Relaxed structures: R-3m Al4C3(0001) on R-3 MgPSe3(0001)

4 cells of Al4C3(0001) on 1 of MgPSe3(0001), with [11-20] along [1-210]; the film is strained by −4.0% and −4.0% in the plane and +0.8% along its normal. The learned potential PET-MAD placed the film on the substrate, for up to three pairs of terminations. DFT then relaxed up to 6 Å on each side of the interface, with the rest of the substrate held and the rest of the film rigid, and the same atoms of each slab alone.

The interface (48 Al, 36 C, 6 Mg, 6 P and 18 Se atoms), relaxed in r2SCAN+rVV10:
114
Lattice="6.3918 0 0 -3.1959 5.5354 0 0 0 57.6" pbc="T T F"
Se 4.251 0.018 7.247
Se 1.085 1.837 7.247
Se 4.244 3.675 7.247
P 3.195 1.844 7.849
Mg 6.388 0.001 8.971
Mg -0.004 3.691 8.954
P 3.195 1.847 10.063
Se 2.148 0.017 10.668
Se 5.304 1.856 10.672
Se 2.131 3.669 10.668
Se 1.035 1.837 13.955
Se -2.122 3.72 13.955
Se 1.087 5.513 13.955
P 0 0 14.559
Mg 3.196 1.845 15.642
Mg 0 3.69 15.692
P 0 0 16.775
Se 2.109 0.022 17.379
Se 5.318 1.815 17.379
Se 2.161 3.698 17.379
Se 1.108 1.842 20.651
Se 4.277 3.642 20.653
Se 1.054 5.534 20.656
P 0.017 3.672 21.22
Mg -3.179 5.516 22.313
Mg 3.211 1.826 22.388
P 0.015 3.671 23.435
Se -1 1.832 24.076
Se 2.116 3.71 24.08
Se -1.068 5.47 24.08
Al 0.018 1.8 27.165
Al 3.23 1.8 27.197
Al -1.557 4.583 27.165
Al 1.641 4.555 27.162
C 1.62 0.893 27.49
C 4.82 0.864 27.488
C 0.032 3.648 27.472
C 3.244 3.648 27.488
Al 1.624 0.884 29.415
Al 4.825 0.871 29.414
Al 0.032 3.647 29.403
Al 3.235 3.65 29.414
C 0.029 1.803 30.425
C 3.228 1.802 30.425
C -1.564 4.571 30.425
C 1.631 4.567 30.425
Al -1.565 2.724 31.424
Al 1.63 2.725 31.425
Al -3.164 5.492 31.426
Al 0.031 5.491 31.425
C -1.566 2.724 33.338
C 1.63 2.724 33.338
C -3.164 5.492 33.338
C 0.032 5.492 33.338
Al 0.032 1.802 33.697
Al 3.227 1.802 33.697
Al -1.566 4.569 33.697
Al 1.63 4.569 33.697
Al -1.566 2.724 35.523
Al 1.63 2.724 35.523
Al -3.164 5.492 35.523
Al 0.032 5.492 35.523
C 0.032 1.802 35.882
C 3.228 1.802 35.882
C -1.566 4.569 35.882
C 1.63 4.569 35.882
Al 0.032 1.802 37.789
Al 3.228 1.802 37.789
Al -1.566 4.569 37.789
Al 1.63 4.569 37.789
C -1.565 2.724 38.791
C 1.631 2.724 38.791
C -3.163 5.492 38.791
C 0.033 5.492 38.791
Al 1.631 0.879 39.793
Al 4.826 0.879 39.793
Al 0.033 3.647 39.793
Al 3.228 3.647 39.793
C 1.63 0.879 41.7
C 4.825 0.879 41.7
C 0.032 3.647 41.7
C 3.228 3.647 41.7
Al -1.566 2.724 42.059
Al 1.63 2.724 42.059
Al -3.164 5.492 42.059
Al 0.032 5.492 42.059
Al 1.63 0.879 43.885
Al 4.826 0.879 43.885
Al 0.032 3.647 43.885
Al 3.228 3.647 43.885
C -1.566 2.724 44.244
C 1.63 2.724 44.244
C -3.164 5.492 44.244
C 0.032 5.492 44.244
Al -1.566 2.719 46.151
Al 1.63 2.719 46.151
Al -3.164 5.487 46.151
Al 0.032 5.487 46.151
C 1.63 0.874 47.138
C 4.826 0.874 47.138
C 0.032 3.642 47.138
C 3.228 3.642 47.138
Al 0.034 1.797 48.164
Al 3.23 1.797 48.164
Al -1.564 4.565 48.164
Al 1.632 4.565 48.164
C 0.03 1.796 50.093
C 3.226 1.796 50.093
C -1.568 4.564 50.093
C 1.628 4.564 50.093
Al 1.628 0.874 50.398
Al 4.824 0.874 50.398
Al 0.03 3.642 50.398
Al 3.226 3.642 50.398

The strained slab of R-3m Al4C3(0001) alone (48 Al and 36 C atoms), relaxed in r2SCAN+rVV10:
84
Lattice="6.3918 0 0 -3.1959 5.5354 0 0 0 38.4" pbc="T T F"
Al 0.032 1.798 7.615
Al 3.228 1.798 7.615
Al -1.566 4.566 7.615
Al 1.63 4.566 7.615
C 1.63 0.875 7.897
C 4.826 0.875 7.897
C 0.032 3.643 7.897
C 3.228 3.643 7.897
Al 1.63 0.875 9.825
Al 4.825 0.875 9.825
Al 0.032 3.643 9.825
Al 3.228 3.643 9.825
C 0.032 1.798 10.837
C 3.227 1.798 10.837
C -1.566 4.566 10.837
C 1.63 4.566 10.836
Al -1.566 2.72 11.838
Al 1.63 2.72 11.838
Al -3.164 5.488 11.838
Al 0.032 5.488 11.838
C -1.566 2.721 13.751
C 1.63 2.721 13.751
C -3.164 5.488 13.751
C 0.032 5.488 13.751
Al 0.032 1.798 14.109
Al 3.227 1.798 14.109
Al -1.566 4.566 14.109
Al 1.63 4.566 14.109
Al -1.566 2.72 15.935
Al 1.63 2.72 15.935
Al -3.164 5.488 15.935
Al 0.032 5.488 15.935
C 0.032 1.798 16.294
C 3.228 1.798 16.294
C -1.566 4.566 16.294
C 1.63 4.566 16.294
Al 0.032 1.798 18.201
Al 3.228 1.798 18.201
Al -1.566 4.566 18.201
Al 1.63 4.566 18.201
C -1.565 2.721 19.203
C 1.631 2.721 19.203
C -3.163 5.488 19.203
C 0.033 5.488 19.203
Al 1.631 0.875 20.205
Al 4.826 0.875 20.205
Al 0.033 3.643 20.205
Al 3.228 3.643 20.205
C 1.63 0.875 22.113
C 4.825 0.875 22.113
C 0.032 3.643 22.113
C 3.228 3.643 22.113
Al -1.566 2.72 22.471
Al 1.63 2.72 22.471
Al -3.164 5.488 22.471
Al 0.032 5.488 22.471
Al 1.63 0.875 24.297
Al 4.826 0.875 24.297
Al 0.032 3.643 24.297
Al 3.228 3.643 24.297
C -1.566 2.72 24.656
C 1.63 2.72 24.656
C -3.164 5.488 24.656
C 0.032 5.488 24.656
Al -1.566 2.715 26.563
Al 1.63 2.715 26.563
Al -3.164 5.483 26.563
Al 0.032 5.483 26.563
C 1.63 0.871 27.55
C 4.826 0.871 27.55
C 0.032 3.638 27.55
C 3.228 3.638 27.55
Al 0.034 1.793 28.576
Al 3.23 1.793 28.576
Al -1.564 4.561 28.576
Al 1.632 4.561 28.576
C 0.03 1.792 30.505
C 3.226 1.792 30.505
C -1.568 4.56 30.505
C 1.628 4.56 30.505
Al 1.628 0.87 30.81
Al 4.824 0.87 30.81
Al 0.03 3.638 30.81
Al 3.226 3.638 30.81
